Relaxed structures: amorphous Co51Fe27B22

A learned potential made each cell by melting and quenching, and DFT then relaxed it at 0 K.

A cell of the glass, with its volume free (B22Co50Fe27), relaxed in r2SCAN:
99
Lattice="9.9427 0 0 0 9.9427 0 0 0 9.9427" pbc="T T T"
B 8.55 2.859 0.177
Fe 2.584 4.43 0.529
Fe 8.642 6.013 0.474
Co 7.999 8.273 0.523
Co 6.942 1.625 0.596
Co 7.004 4.166 0.618
Co 3.078 0.941 0.816
Fe 0.293 3.825 0.813
Co 5.948 9.343 0.909
Fe 0.341 1.456 1.098
B 5.037 1.314 1.243
B 2.012 2.64 1.528
B 3.018 6.128 1.597
Co 2.479 8.34 1.598
B 5.838 2.899 1.72
Co 0.965 6.296 1.717
Co 4.606 7.379 1.739
Fe 4.775 4.902 1.859
Co 0.367 9.118 1.85
Co 6.821 6.204 2.123
Fe 8.119 0.021 2.18
Co 8.28 2.626 2.197
Co 8.762 4.842 2.527
Fe 3.941 2.592 2.559
Co 4.202 9.851 2.682
Fe 8.819 7.441 2.824
Co 2.291 4.353 2.907
Fe 6.191 1.184 3.026
B 9.824 0.936 3.068
Fe 2.045 1.081 3.08
Fe 6.402 8.327 3.124
Fe 0.46 2.978 3.164
B 0.957 7.6 3.344
Co 6.485 3.89 3.379
Co 2.804 6.558 3.531
B 4.197 8.074 3.664
Co 0.355 5.701 4.05
Co 5.257 6.316 3.994
Co 2.296 8.891 4.015
Co 8.268 1.529 4.2
Co 9.793 9.216 4.23
Co 4.256 4.16 4.444
Fe 7.694 5.99 4.405
Co 4.626 1.825 4.862
Co 8.708 3.672 4.91
Co 5.166 9.423 4.888
Co 2.47 2.74 4.963
B 0.811 3.896 4.976
Co 7.542 9.33 4.999
B 6.52 1.095 5.05
Co 0.535 1.436 5.115
B 6.149 4.893 5.15
Co 2.94 0.376 5.598
Fe 1.292 7.361 5.598
Co 3.739 7.545 5.637
Co 2.28 5.13 5.681
Fe 8.812 7.545 5.822
B 1.058 9.435 5.829
Fe 6.438 3.002 5.964
Co 6.248 7.481 6.185
Co 9.602 5.338 6.263
Co 4.666 5.463 6.328
Co 8.55 1.371 6.592
Co 7.353 5.142 6.783
Co 6.234 0.685 6.94
B 8.569 3.404 6.916
Co 0.778 3.28 6.952
B 7.554 8.921 7.027
B 2.732 6.569 7.119
Fe 3.584 2.263 7.184
Fe 4.347 9.31 7.207
Fe 1.41 0.987 7.282
Co 2.161 8.543 7.547
Fe 9.658 9.096 7.683
B 5.434 2.535 7.804
Co 0.91 6.267 7.843
Fe 3.039 4.637 8.018
Co 4.446 6.961 8.11
Fe 8.176 7.068 8.153
Co 5.516 4.567 8.291
Fe 7.268 2.755 8.427
B 3.068 0.555 8.605
Fe 9.098 4.411 8.636
Co 6.191 8.481 8.577
Co 7.723 0.201 8.791
Co 9.621 1.759 8.776
B 1.181 4.229 8.764
B 7.275 5.263 8.857
Fe 5.109 0.88 9.05
Co 2.052 2.416 9.189
Co 1.398 9.818 9.517
Co 2.602 6.723 9.616
B 4.295 5.403 9.665
B 0.73 5.625 9.74
Fe 0.389 7.756 9.728
Co 3.828 8.795 9.657
Fe 4.64 3.1 9.865
Co 6.037 6.487 9.876
B 9.362 9.771 9.933

A cell of the glass, with its volume free (B22Co52Fe27), relaxed in r2SCAN:
101
Lattice="10.0231 0 0 0 10.0231 0 0 0 10.0231" pbc="T T T"
Fe 9.794 4.611 0.044
Co 1.121 2.503 0.221
Fe 5.012 2.543 0.34
Co 7.442 3.436 0.351
Co 5.457 4.96 0.519
Co 2.12 8.345 0.462
Fe 7.249 0.862 0.55
Co 9.946 7.186 0.66
Co 4.566 8.439 0.665
Co 2.868 4.324 0.756
B 5.062 0.382 0.881
Co 7.82 5.892 1.003
Fe 7.363 8.286 1.029
Fe 1.273 0.441 1.309
Co 9.192 1.991 1.605
Co 9.303 9.419 1.708
Fe 1.75 6.265 1.773
B 8.642 4.058 1.934
B 4.03 5.747 1.893
B 9.637 5.565 1.994
Co 2.859 2.337 2.055
Co 0.849 3.927 2.091
B 6.744 4.518 2.069
Co 3.475 9.983 2.286
Co 5.279 1.535 2.506
Fe 5.992 6.621 2.496
Co 5.797 9.138 2.538
Co 4.833 3.878 2.61
B 0.859 2.043 2.671
Co 7.203 2.707 2.778
Co 1.424 8.635 2.835
Co 7.71 0.457 2.945
Fe 3.66 7.669 2.9
Fe 9.649 7.331 3.027
Co 2.792 4.883 3.289
B 1.976 0.943 3.404
Co 8.025 5.379 3.4
Fe 9.917 0.511 3.864
Co 9.342 3.061 3.859
Co 7.817 8.28 3.908
Co 0.316 5.254 4.001
B 4.449 9.637 4.043
Co 4.608 5.945 4.283
Fe 1.758 3.173 4.374
Co 6.108 0.711 4.546
Fe 3.79 1.669 4.456
Fe 6.365 3.946 4.524
Fe 1.882 6.8 4.602
Co 2.547 9.419 4.604
B 4.145 3.793 4.735
Co 5.611 8.182 4.771
B 8.829 6.621 4.898
B 8.178 9.922 5.048
Co 6.753 6.249 5.157
B 3.124 5.068 5.415
Fe 0.164 8.502 5.384
Co 1.368 1.194 5.549
Fe 7.993 2.029 5.466
Co 8.633 4.609 5.642
Co 3.606 7.637 5.893
Co 5.475 2.407 6.158
Fe 1.166 4.971 6.263
Co 4.461 9.83 6.261
Co 0.108 2.845 6.428
Co 5.022 4.842 6.435
Fe 7.969 8.115 6.398
B 3.089 1.138 6.52
Fe 3.013 3.254 6.577
B 7.055 3.741 6.582
Fe 6.695 0.104 6.683
Co 9.336 0.38 6.8
Co 9.585 6.479 6.851
B 1.555 7.32 6.877
Co 1.946 9.396 6.882
Fe 5.627 7.674 7.171
Co 7.133 5.753 7.347
Co 3.126 5.973 7.392
Co 1.781 1.49 8.066
Fe 4.452 1.629 8.088
Co 8.698 4.049 8.075
Fe 7.599 1.785 8.169
Fe 0.254 8.463 8.197
B -0.001 2.396 8.343
Co 6.14 3.662 8.338
Co 1.512 3.979 8.387
B 5.244 5.653 8.351
Fe 3.361 8.442 8.396
Co 7.717 9.188 8.557
Co 3.917 4.142 8.657
Fe 1.324 6.323 8.875
Co 8.541 6.851 8.891
Co 5.518 9.72 8.975
B 1.649 9.8 9.076
B 7.181 5.202 9.283
Co 9.717 0.585 9.414
Co 6.124 7.132 9.412
B 2.959 2.597 9.451
B 8.997 2.477 9.692
Fe 3.704 6.423 9.856
B 9.08 8.767 9.876
Co 3.269 0.66 9.959

A cell of the glass, with its volume free (B22Co50Fe27), relaxed in r2SCAN:
99
Lattice="9.9584 0 0 0 9.9584 0 0 0 9.9584" pbc="T T T"
Co 7.998 5.82 0.089
Co 0.401 6.143 0.127
Co 4.314 4.161 0.252
Fe 0.762 8.738 0.41
Co 3.075 8.932 0.446
Co 5.484 9.29 0.448
Fe 2.747 6.4 0.503
Co 9.876 1.057 0.831
B 7.963 1.903 0.812
B 6.496 7.468 0.792
Co 9.135 3.536 0.933
B 4.034 0.591 1.13
Co 5.895 5.408 1.236
Fe 8.072 9.146 1.192
Co 6.371 2.988 1.575
Co 4.591 7.277 1.623
Co 1.423 2.823 1.697
B 2.923 4.292 1.758
Co 3.91 2.402 1.871
B 9.156 5.292 1.96
Co 9.681 7.341 2.04
Fe 2.056 0.576 2.103
Fe 6.064 0.852 2.222
Co 1.243 5.437 2.312
Co 7.623 6.592 2.296
Co 2.079 7.992 2.426
Co 8.333 1.726 2.824
Fe 6.323 8.424 2.789
Co 9.915 9.527 2.814
Co 7.627 4.247 3.013
Fe 4.047 9.356 3.001
Fe 3.349 5.932 3.107
Co 9.923 3.736 3.214
Fe 4.882 4.136 3.189
B 7.812 9.78 3.21
Co 2.525 3.553 3.666
B 4.758 7.447 3.651
Co 0.771 1.719 3.856
Co 4.181 1.511 4.011
Co 6.247 6.008 4.007
Co 9.285 5.767 4.225
Fe 0.681 7.699 4.317
Fe 8.069 7.955 4.315
B 1.474 5.385 4.367
Fe 6.332 2.744 4.511
Fe 1.884 9.781 4.585
Co 3.074 7.673 4.709
Fe 6.429 0.284 4.766
Fe 9.057 0.142 4.916
Fe 8.704 2.801 4.99
B 4.536 6.358 5.005
B 4.12 3.28 5.11
B 7.482 4.63 5.068
Co 5.742 8.072 5.362
Co 0.929 3.705 5.462
Co 3.127 5.061 5.499
Co 2.607 1.981 5.729
Co 3.998 9.746 5.843
Fe 5.428 4.744 6.027
B 9.263 7.155 5.953
Co 7.363 6.288 6.224
Co 1.343 6.43 6.302
Co 0.383 1.382 6.403
Co 5.111 1.906 6.386
Co 9.314 5.045 6.48
B 2.427 8.381 6.486
Co 7.87 8.646 6.638
Co 0.422 8.804 6.643
B 2.047 0.179 6.666
Co 7.737 1.173 6.669
B 3.568 3.492 6.831
Co 4.051 7.202 6.88
B 9.421 3.085 6.965
Co 7.405 3.646 6.956
B 6.089 7.531 7.323
Fe 5.832 9.732 7.528
Fe 1.507 3.133 7.727
B 6.458 2.015 7.986
Co 9.402 6.958 8.003
Co 5.215 3.619 8.064
Co 3.214 5.296 8.084
Fe 3.476 9.664 8.221
B 1.154 5.652 8.251
Co 6.314 5.713 8.312
Co 1.989 7.596 8.44
Fe 1.13 0.581 8.526
Fe 8.926 2.056 8.647
B 3.389 3.177 8.597
Co 9.071 9.402 8.608
Co 9.49 4.397 8.656
Co 7.157 8.007 8.959
Fe 4.718 7.359 9.137
Fe 7.154 0.674 9.415
Fe 4.939 1.676 9.492
Fe 7.094 3.602 9.453
B 0.668 2.59 9.69
Co 2.61 1.721 9.827
Fe 1.853 4.251 9.839
B 8.962 7.659 9.895

A cell of the glass, with its volume free (B22Co52Fe27), relaxed in r2SCAN:
101
Lattice="9.9973 0 0 0 9.9973 0 0 0 9.9973" pbc="T T T"
Fe 2.018 6.629 0.01
Co 0.459 9.477 0.134
B 6.198 0.302 0.619
B 0.322 6.019 1.119
Co 8.33 5.423 1.169
Co 8.403 2.998 1.269
Co 4.023 7.669 1.322
Co 0.326 1.734 1.391
Co 5.816 2.171 1.379
B 5.015 4.035 1.355
Co 1.124 4.148 1.419
Co 4.28 0.301 1.482
B 2.16 0.737 1.52
Co 3.357 5.133 1.54
Fe 9.304 7.838 1.451
Fe 6.556 8.464 1.625
Co 8.199 0.492 1.81
Fe 5.921 5.846 1.84
Co 3.429 2.665 1.905
B 6.7 3.901 1.919
B 2.658 9.082 2.098
B 6.093 0.413 2.432
Co 1.697 7.08 2.368
Fe 0.547 9.744 2.688
B 9.681 3.602 2.851
B 8.622 8.916 3.038
Co 9.961 5.6 3.103
Fe 7.762 6.959 3.153
B 5.738 7.381 3.165
Co 7.121 2.082 3.34
Co 1.4 2.518 3.252
Co 2.813 0.766 3.436
Co 5.137 3.932 3.452
Co 7.8 4.34 3.533
Fe 3.841 6.56 3.478
Fe 4.505 8.997 3.514
Fe 2.391 4.571 3.743
B 6.061 5.704 3.906
Co 6.908 9.352 3.929
Co 9.285 1.92 3.986
B 3.407 2.65 3.961
Fe 5.091 1.337 4.139
Fe 9.924 7.702 4.127
Co 2.207 8.585 4.104
B 1.075 0.661 4.536
Co 0.226 4.047 4.932
Fe 9.16 9.735 4.971
B 6.294 2.914 5.07
Fe 8.541 5.946 5.146
Co 5.972 7.223 5.163
Co 1.566 6.369 5.259
Co 4.108 5.502 5.498
Fe 1.849 2.357 5.562
Co 3.31 0.53 5.739
Co 7.253 1.134 5.654
Co 4.347 3.033 5.693
Co 3.63 7.844 5.704
Co 5.413 9.439 5.774
Fe 6.282 4.825 5.874
Fe 8.208 3.353 6.003
Co 7.599 8.528 6.116
Co 1.276 9.261 6.086
Co 9.761 1.535 6.44
Co 2.269 4.484 6.53
Fe 9.856 7.472 6.63
B 4.921 1.151 6.902
Co 9.753 5.099 7.012
Co 7.668 6.418 7.26
Co 6.166 2.664 7.48
B 7.993 1.501 7.557
Co 3.091 6.485 7.61
Co 5.379 7.184 7.552
Fe 3.828 9.269 7.649
Fe 3.295 2.352 7.685
Co 4.578 4.515 7.68
Co 9.212 9.483 7.694
Co 6.521 0.071 7.752
Co 0.878 3.046 7.828
Fe 1.52 0.626 7.945
B 1.141 6.064 8.049
B 6.416 5.235 8.138
B 7.398 8.211 8.133
Co 1.543 8.189 8.246
Fe 8.532 3.363 8.469
B 8.106 5.319 8.948
Co 2.416 4.431 9.023
Fe 9.374 7.252 9.047
B 3.698 7.666 9.145
Co 4.75 1.049 9.166
Co 9.481 1.391 9.196
Co 0.069 4.993 9.405
Co 7.133 1.689 9.486
Co 5.423 8.695 9.511
Fe 4.655 5.874 9.631
Co 4.273 3.254 9.683
Fe 6.965 6.857 9.743
B 0.463 3.098 9.824
Fe 6.529 4.135 9.819
Fe 7.969 9.335 9.755
Co 2.201 1.908 9.861
Fe 2.834 9.401 9.89
